Relaxed structures from a DFT study of Mn on Ga's site at the Ga core of the 90° Shockley partial in GaAs (F-43m)

They can include metastable forms and reference structures, such as a clean host or a free molecule. Learned potentials proposed many of the starting structures, and made any amorphous part.

The defect in the dipole's cell (As288Ga287Mn, charge -2, net moment 4 μB), relaxed in r2SCAN:
576
Lattice="19.6274 -19.6999 0.0151 21.968 19.6999 -0.0305 0 0 16.0337" pbc="T T T"
As 20.453 -16.83 0.03
Ga 22.741 -16.004 0.02
As 15.683 -13.539 0.027
As 22.634 -13.546 0.012
Ga 18.001 -12.716 0.024
As 10.983 -10.261 0.03
As 17.969 -10.253 0.015
Ga 13.313 -9.417 0.005
Ga 20.287 -9.437 0.009
As 20.318 -6.977 0.005
Ga 29.485 -6.219 0.001
Ga 8.594 -6.131 0.023
Ga 15.694 -6.134 0.002
As 36.21 -3.75 0.014
As 8.508 -3.678 0.029
Ga 3.828 -2.87 0.029
Ga 18.173 -2.863 -0.005
As 38.216 -0.428 0.002
Ga 35.876 0.347 0.017
Ga 1.177 0.414 0.042
As 35.449 2.813 0.026
As 7.661 2.882 0.005
As 21.136 2.872 -0.011
As 14.364 3.014 -0.004
Ga 37.755 3.697 0.015
Ga 16.642 3.764 0.002
As 30.608 6.093 0.019
As 16.715 6.2 0.002
As 23.583 6.159 -0.007
Ga 32.947 6.945 0.012
Ga 19.008 7.005 -0.003
Ga 25.917 6.966 -0.004
As 25.949 9.429 -0.001
As 19.025 9.452 0.002
Ga 14.433 10.234 0.016
Ga 28.275 10.249 0.009
Ga 21.324 10.27 -0.003
As 14.401 12.667 0.048
As 21.286 12.723 0.001
As 28.247 12.714 0.001
Ga 16.679 13.511 0
Ga 23.59 13.543 -0.002
As 23.49 15.997 -0.002
Ga 18.842 16.813 0.002
Ga 31.81 -3.003 0.127
As 3.526 -0.413 0.069
Ga 7.947 0.402 0.1
Ga 30.607 3.601 0.051
Ga 13.865 0.634 0.283
As 32.289 -0.652 0.507
Ga 11.649 0.616 1.376
As 12.253 -3.59 1.88
As 28.729 -0.476 1.912
As 34.674 -0.514 1.947
Ga 24.316 0.421 1.917
As 10.98 2.947 1.917
As 16.991 -16.825 2.039
Ga 19.291 -15.995 2.033
As 19.176 -13.538 2.023
As 26.053 -13.503 1.994
Ga 14.472 -12.754 2.031
Ga 21.48 -12.721 2.014
As 14.466 -10.266 2.017
As 21.439 -10.264 2.01
As 28.307 -10.243 1.99
Ga 30.619 -9.489 1.996
Ga 9.82 -9.399 2.037
Ga 16.799 -9.435 2.021
Ga 23.741 -9.44 2.004
As 30.608 -7.068 1.992
As 16.834 -6.964 2.02
As 23.761 -6.987 2
As 9.831 -6.907 2.023
Ga 19.17 -6.151 2.01
Ga 26.065 -6.176 1.99
Ga 12.182 -6.066 1.959
As 5.032 -3.678 2.042
As 19.293 -3.69 2.01
As 26.149 -3.722 1.982
Ga 21.631 -2.859 1.991
Ga 28.454 -2.933 1.978
Ga 35.106 -2.909 2.032
Ga 14.686 -2.807 1.986
As 21.954 -0.41 1.972
Ga 17.494 0.416 2.029
Ga 39.299 0.416 2.009
As 4.25 2.87 2.014
As 17.719 2.875 2.003
As 24.637 2.868 1.975
Ga 34.175 3.542 2.031
Ga 20.021 3.705 2
Ga 27.018 3.654 1.98
Ga 6.502 3.757 1.97
Ga 13.222 3.833 1.976
As 27.093 6.128 1.992
As 34.107 6.056 2.01
As 20.13 6.161 2.001
As 13.278 6.251 2.002
Ga 29.445 6.933 2.03
Ga 8.706 7.031 1.957
Ga 15.58 7.003 2.006
Ga 22.44 6.988 2
As 15.584 9.436 2.016
As 22.474 9.445 2.003
As 29.466 9.423 2.012
Ga 17.872 10.264 2.007
Ga 24.79 10.267 2.003
As 17.828 12.709 2.01
As 24.764 12.727 2.006
Ga 20.116 13.535 2.004
Ga 27.082 13.561 2.009
As 20.008 15.984 2.003
Ga 22.289 16.817 1.997
As 21.999 19.276 1.993
Ga 32.889 -6.252 2.088
Ga 7.35 -2.799 2.071
As 15.208 -0.395 2.057
Ga 4.66 0.421 2.086
As 31.716 2.742 2.096
As 32.859 -3.829 2.154
As 7.025 -0.346 2.215
Ga 31.014 0.349 2.295
As 11.784 -0.367 3.672
Ga 11.198 -2.755 3.928
Ga 27.63 0.387 3.891
Ga 35.823 0.385 3.945
Ga 9.865 3.814 3.937
As 9.852 6.244 3.948
As 20.444 -16.828 4.04
Ga 22.733 -15.999 4.033
As 15.687 -13.544 4.031
As 22.622 -13.547 4.023
Ga 18.004 -12.72 4.027
Ga 24.911 -12.722 4.011
As 10.984 -10.273 4.033
As 17.972 -10.259 4.021
As 24.865 -10.276 4.008
Ga 27.158 -9.468 3.997
Ga 13.307 -9.4 4.017
Ga 20.289 -9.442 4.015
As 20.319 -6.983 4.011
As 27.153 -7.038 3.996
As 13.326 -6.911 3.996
Ga 29.464 -6.322 3.992
Ga 22.633 -6.157 4.003
Ga 15.679 -6.112 4.026
Ga 8.677 -6.009 4.032
As 29.458 -3.913 3.966
As 22.743 -3.7 3.995
As 36.227 -3.738 4.039
As 15.777 -3.645 4.035
As 8.707 -3.5 4.036
Ga 3.784 -2.883 4.031
Ga 25.058 -2.879 3.983
Ga 18.156 -2.848 4.017
As 3.445 -0.427 4.028
As 25.322 -0.426 3.966
As 38.192 -0.425 4.008
Ga 1.129 0.414 4.024
Ga 20.863 0.422 4.014
As 28.151 2.814 4.007
As 35.444 2.838 4.03
As 14.295 2.878 3.962
As 21.157 2.874 3.998
As 7.584 3.003 3.997
Ga 16.587 3.695 4.001
Ga 23.492 3.7 3.987
Ga 37.76 3.694 4.008
As 16.685 6.15 4.008
As 23.6 6.162 3.996
Ga 32.947 6.93 4.016
Ga 12.143 7.031 4.002
Ga 18.983 6.975 4.004
Ga 25.934 6.98 3.994
As 19.009 9.428 4.008
As 12.133 9.455 4.002
As 25.974 9.451 4.001
Ga 14.44 10.221 4.024
Ga 21.309 10.256 4.007
Ga 28.306 10.292 4.01
As 21.27 12.71 4.01
As 28.311 12.777 4.005
Ga 16.685 13.519 4.021
Ga 23.571 13.53 4.006
As 23.458 15.983 4.005
Ga 18.858 16.822 4.011
As 18.518 -0.404 4.071
Ga 14.076 0.403 4.056
Ga 30.586 3.59 4.093
As 30.601 6.083 4.056
As 14.419 12.646 4.051
Ga 31.681 -3.038 4.159
Ga 8.083 0.613 4.274
As 31.168 -0.634 4.612
Ga 10.312 0.606 5.317
As 28.879 -0.627 5.724
As 10.949 2.926 5.913
Ga 19.278 -16 6.046
As 19.167 -13.542 6.037
As 26.049 -13.505 6.029
Ga 14.512 -12.713 6.035
Ga 21.472 -12.725 6.03
As 21.431 -10.268 6.023
As 28.309 -10.253 5.998
As 14.487 -10.243 6.018
Ga 30.611 -9.47 6.02
Ga 9.822 -9.406 6.036
Ga 16.815 -9.427 6.025
Ga 23.733 -9.446 6.012
As 16.849 -6.965 6.018
As 23.75 -6.996 6.009
As 30.601 -7.046 6.02
As 9.831 -6.913 6.033
Ga 19.181 -6.152 6.016
Ga 26.055 -6.199 6.002
Ga 12.177 -6.061 6.017
As 26.119 -3.753 5.991
As 5.004 -3.706 6.024
As 19.304 -3.696 6.012
As 12.232 -3.573 6.016
Ga 28.424 -3.024 5.952
Ga 21.639 -2.865 6.005
Ga 35.071 -2.9 6.031
Ga 7.309 -2.817 6.013
As 21.957 -0.416 6.018
As 34.809 -0.442 5.988
Ga 24.278 0.433 5.989
Ga 39.301 0.418 6.015
As 4.24 2.874 6.025
As 17.702 2.871 6.01
As 24.619 2.877 6
Ga 13.238 3.724 5.972
Ga 20.018 3.693 6
Ga 26.985 3.687 5.986
Ga 34.253 3.674 6.047
Ga 6.502 3.755 6.023
As 34.16 6.143 6.023
As 13.262 6.173 5.988
As 20.125 6.153 6.006
As 27.082 6.151 6.006
Ga 8.711 7.012 5.965
Ga 15.558 6.976 6.011
Ga 22.439 6.976 6
Ga 29.431 6.957 6.037
As 15.574 9.417 6.027
As 22.471 9.434 6.007
As 29.461 9.438 6.02
Ga 17.866 10.246 6.013
Ga 24.787 10.252 6.005
As 17.829 12.691 6.018
As 24.753 12.711 6.006
Ga 20.114 13.535 6.016
Ga 27.069 13.539 6.002
As 20.01 15.986 6.018
Ga 22.291 16.821 6.014
As 22.016 19.283 6.017
As 16.973 -16.826 6.052
Ga 32.898 -6.265 6.065
As 32.858 -3.842 6.114
Ga 14.641 -2.783 6.062
As 6.756 -0.405 6.069
Ga 4.478 0.41 6.056
Ga 17.334 0.424 6.071
As 31.914 2.822 6.104
As 14.951 -0.334 6.196
Ga 32.507 0.419 6.343
As 10.181 -0.406 7.596
Ga 27.886 0.403 7.849
Ga 10.818 -2.786 7.92
As 25.482 -0.423 7.92
Ga 9.879 3.785 7.926
Ga 22.734 -16 8.044
As 15.683 -13.54 8.047
As 22.63 -13.544 8.034
Ga 18.001 -12.716 8.043
Ga 24.912 -12.691 8.026
As 10.984 -10.264 8.046
As 17.969 -10.253 8.035
As 24.876 -10.248 8.019
Ga 13.315 -9.424 8.026
Ga 20.287 -9.437 8.029
Ga 27.177 -9.446 8.005
As 20.318 -6.977 8.026
As 27.184 -7.005 8.007
As 13.353 -6.95 8
Ga 22.636 -6.155 8.017
Ga 29.485 -6.218 8.018
Ga 8.597 -6.13 8.036
Ga 15.697 -6.138 8.026
As 29.52 -3.781 7.995
As 36.208 -3.752 8.032
As 8.507 -3.674 8.03
As 15.819 -3.68 8.025
As 22.753 -3.695 8.011
Ga 3.814 -2.876 8.042
Ga 18.177 -2.865 8.022
Ga 25.075 -2.864 7.994
As 18.502 -0.418 8.038
As 38.216 -0.429 8.024
Ga 35.876 0.346 8.036
Ga 7.905 0.395 8.042
Ga 20.829 0.423 8.008
As 28.191 2.845 7.962
As 35.448 2.812 8.044
As 7.642 2.875 7.997
As 21.136 2.872 8.012
As 14.371 3.011 8.005
Ga 23.473 3.702 8.003
Ga 37.754 3.696 8.034
Ga 16.649 3.764 8.012
As 30.608 6.092 8.036
As 9.845 6.216 7.962
As 16.714 6.198 8.016
As 23.583 6.159 8.011
Ga 32.948 6.943 8.028
Ga 12.143 6.994 7.988
Ga 19.007 7.004 8.011
Ga 25.917 6.966 8.013
As 12.136 9.423 7.994
As 19.022 9.449 8.018
As 25.949 9.429 8.015
Ga 14.431 10.229 8.031
Ga 28.276 10.249 8.025
Ga 21.322 10.267 8.013
As 21.281 12.719 8.018
As 28.248 12.714 8.014
Ga 16.677 13.509 8.017
Ga 23.584 13.538 8.014
As 23.48 15.991 8.014
Ga 18.84 16.812 8.02
As 20.446 -16.829 8.052
Ga 31.81 -3.003 8.144
As 3.473 -0.423 8.102
Ga 1.142 0.413 8.072
Ga 30.607 3.6 8.068
As 14.399 12.664 8.064
Ga 13.894 0.628 8.255
As 32.29 -0.652 8.523
Ga 11.636 0.632 9.216
As 12.227 -3.575 9.886
As 28.732 -0.477 9.929
Ga 24.317 0.421 9.939
As 10.989 2.941 9.901
As 19.175 -13.539 10.044
As 26.062 -13.52 10.014
Ga 21.479 -12.721 10.036
As 14.466 -10.268 10.039
As 21.439 -10.265 10.03
As 28.312 -10.259 10.004
Ga 30.62 -9.494 10.01
Ga 16.798 -9.436 10.041
Ga 23.741 -9.44 10.026
As 30.608 -7.072 10.007
As 16.834 -6.965 10.043
As 23.762 -6.987 10.019
As 9.829 -6.911 10.036
Ga 19.17 -6.153 10.031
Ga 26.066 -6.176 10.009
Ga 12.175 -6.057 9.969
As 19.293 -3.691 10.035
As 26.15 -3.723 10
Ga 21.631 -2.859 10.013
Ga 28.456 -2.933 9.995
Ga 35.106 -2.911 10.049
Ga 14.66 -2.803 10.005
As 34.672 -0.515 9.965
As 21.955 -0.411 10
Ga 39.292 0.415 10.037
As 4.263 2.87 10.031
As 17.703 2.874 10.024
As 24.636 2.868 9.995
Ga 34.175 3.542 10.049
Ga 6.526 3.735 9.992
Ga 20.011 3.701 10.02
Ga 27.018 3.654 9.998
Ga 13.224 3.837 9.98
As 27.093 6.128 10.009
As 34.106 6.056 10.028
As 20.124 6.158 10.018
As 13.276 6.253 10.012
Ga 29.444 6.931 10.046
Ga 8.717 7.01 9.972
Ga 15.579 7.002 10.021
Ga 22.436 6.984 10.016
As 15.583 9.436 10.031
As 22.471 9.442 10.02
As 29.465 9.421 10.029
Ga 17.871 10.263 10.023
Ga 24.787 10.263 10.019
As 17.827 12.708 10.027
As 24.76 12.722 10.021
Ga 20.115 13.534 10.022
Ga 27.078 13.552 10.023
As 20.006 15.983 10.021
Ga 22.288 16.815 10.017
As 21.99 19.273 10.029
As 16.989 -16.826 10.06
Ga 19.289 -15.995 10.055
Ga 14.471 -12.755 10.051
Ga 9.82 -9.402 10.051
Ga 32.888 -6.254 10.104
As 5.023 -3.688 10.052
Ga 7.343 -2.828 10.073
As 15.131 -0.383 10.108
Ga 4.647 0.42 10.087
Ga 17.44 0.418 10.064
As 31.716 2.742 10.113
As 32.859 -3.831 10.17
As 7.02 -0.375 10.165
Ga 31.017 0.349 10.312
As 11.543 -0.326 11.534
Ga 11.143 -2.739 11.929
Ga 27.634 0.387 11.909
As 15.686 -13.545 12.05
As 22.628 -13.549 12.04
Ga 18.003 -12.721 12.045
Ga 24.921 -12.732 12.03
As 17.972 -10.26 12.039
As 24.87 -10.284 12.025
Ga 27.163 -9.477 12.011
Ga 13.303 -9.391 12.033
Ga 20.289 -9.443 12.033
As 20.321 -6.985 12.029
As 27.155 -7.045 12.011
As 13.318 -6.899 12.01
Ga 29.465 -6.325 12.008
Ga 22.633 -6.157 12.02
Ga 15.672 -6.106 12.043
Ga 8.668 -6.028 12.046
As 29.459 -3.915 11.982
As 22.746 -3.702 12.013
As 8.687 -3.527 12.044
Ga 3.796 -2.885 12.049
Ga 25.06 -2.879 12
Ga 18.142 -2.847 12.035
As 25.328 -0.427 11.983
As 38.186 -0.426 12.032
Ga 1.149 0.414 12.047
Ga 20.844 0.422 12.032
Ga 35.819 0.385 11.965
As 28.152 2.814 12.024
As 35.442 2.838 12.048
As 14.259 2.894 11.987
As 21.148 2.872 12.016
As 7.644 2.964 12.01
Ga 16.565 3.691 12.02
Ga 23.486 3.698 12.004
Ga 37.758 3.693 12.026
Ga 9.924 3.783 11.971
As 16.678 6.149 12.026
As 9.865 6.221 11.963
As 23.596 6.16 12.013
Ga 32.947 6.932 12.033
Ga 12.146 7.032 12.018
Ga 18.978 6.973 12.021
Ga 25.931 6.977 12.011
As 19.008 9.427 12.024
As 25.97 9.447 12.018
As 12.134 9.455 12.017
Ga 14.441 10.221 12.041
Ga 21.309 10.256 12.024
Ga 28.302 10.286 12.027
As 21.272 12.71 12.027
As 28.303 12.769 12.021
Ga 16.685 13.519 12.038
Ga 23.574 13.531 12.023
As 23.465 15.985 12.022
Ga 18.858 16.821 12.03
As 20.454 -16.829 12.057
Ga 22.745 -16.001 12.051
As 10.982 -10.271 12.05
As 36.227 -3.738 12.057
As 15.759 -3.637 12.053
As 3.476 -0.428 12.052
As 18.489 -0.402 12.092
Ga 13.892 0.432 12.065
Ga 30.586 3.59 12.11
As 30.601 6.084 12.073
As 14.419 12.646 12.068
Ga 31.682 -3.04 12.175
Ga 8.161 0.551 12.156
As 31.169 -0.635 12.628
Mn 10.419 0.552 13.49
As 28.881 -0.628 13.741
As 26.066 -13.526 14.039
Ga 21.475 -12.727 14.045
As 21.433 -10.27 14.039
As 28.313 -10.261 14.013
As 14.484 -10.238 14.033
Ga 30.614 -9.472 14.037
Ga 16.813 -9.425 14.04
Ga 23.735 -9.447 14.025
As 16.847 -6.964 14.031
As 23.752 -6.997 14.024
As 30.602 -7.047 14.037
Ga 19.179 -6.152 14.031
Ga 26.057 -6.201 14.016
Ga 12.164 -6.039 14.028
As 26.121 -3.755 14.007
As 5.019 -3.697 14.045
As 19.301 -3.696 14.023
As 12.196 -3.545 14.031
Ga 28.426 -3.026 13.968
Ga 21.637 -2.866 14.019
Ga 35.07 -2.9 14.048
Ga 7.334 -2.824 14.037
As 21.959 -0.418 14.024
As 34.805 -0.443 14.006
Ga 24.279 0.433 14
Ga 39.309 0.419 14.031
As 4.265 2.871 14.037
As 10.973 2.938 13.982
As 17.684 2.87 14.027
As 24.619 2.877 14.014
Ga 6.538 3.725 14.041
Ga 20.005 3.691 14.016
Ga 26.985 3.687 14.001
Ga 13.232 3.766 14.008
As 34.158 6.144 14.04
As 13.272 6.204 14.012
As 20.121 6.152 14.023
As 27.081 6.151 14.022
Ga 8.724 7.002 13.98
Ga 15.567 6.991 14.032
Ga 22.436 6.976 14.017
As 15.58 9.429 14.045
As 22.471 9.435 14.024
As 29.459 9.437 14.038
Ga 17.871 10.253 14.03
Ga 24.788 10.254 14.023
As 17.834 12.697 14.035
As 24.758 12.715 14.023
Ga 20.118 13.538 14.033
Ga 27.075 13.545 14.021
As 20.016 15.989 14.035
Ga 22.299 16.823 14.031
As 22.028 19.284 14.034
As 16.976 -16.826 14.068
Ga 19.282 -16.001 14.061
As 19.169 -13.543 14.052
Ga 14.51 -12.71 14.051
Ga 9.82 -9.404 14.054
As 9.826 -6.912 14.051
Ga 32.899 -6.266 14.082
As 32.857 -3.843 14.131
Ga 14.606 -2.769 14.073
As 6.889 -0.386 14.079
Ga 4.566 0.414 14.056
Ga 17.27 0.428 14.077
As 31.913 2.822 14.121
Ga 34.251 3.676 14.065
Ga 29.431 6.957 14.054
As 14.856 -0.312 14.195
Ga 32.504 0.42 14.361
As 10.214 -0.421 15.791
As 25.482 -0.424 15.933
Ga 27.885 0.403 15.864
Ga 24.917 -12.694 16.029
As 24.878 -10.25 16.029
Ga 27.178 -9.446 16.016
As 27.184 -7.005 16.022
As 13.347 -6.941 16.01
Ga 22.636 -6.155 16.03
As 29.52 -3.781 16.012
As 15.814 -3.676 16.023
As 22.753 -3.695 16.024
Ga 25.075 -2.865 16.008
Ga 10.816 -2.789 15.992
As 18.501 -0.417 16.019
Ga 20.828 0.424 16.007
As 28.191 2.845 15.978
Ga 23.472 3.703 16.017
Ga 9.896 3.809 15.965
As 9.846 6.235 15.995
Ga 12.145 7.005 16.014
As 12.138 9.431 16.016
